Relaxed crystal structures

K2CdO2 (Ibam), relaxed in r2SCAN:
{"group": "Ibam", "cell": {"a": 6.32, "b": 10.254, "c": 5.957}, "sites": [["K", "8j", 0.1171, 0.3475, 0], ["Cd", "4a", 0, 0, 0.25], ["O", "8j", 0.2074, 0.0984, 0]]}

Cs2SiN2 (Ibam), relaxed in r2SCAN:
{"group": "Ibam", "cell": {"a": 8.109, "b": 11.794, "c": 4.897}, "sites": [["Cs", "8j", 0.1818, 0.3547, 0], ["Si", "4a", 0, 0, 0.25], ["N", "8j", 0.1146, 0.0758, 0]]}

Rb2BeO2 (Ibam), relaxed in r2SCAN:
{"group": "Ibam", "cell": {"a": 6.618, "b": 11.088, "c": 4.638}, "sites": [["Rb", "8j", 0.1869, 0.3516, 0], ["Be", "4a", 0, 0, 0.25], ["O", "8j", 0.1315, 0.0792, 0]]}
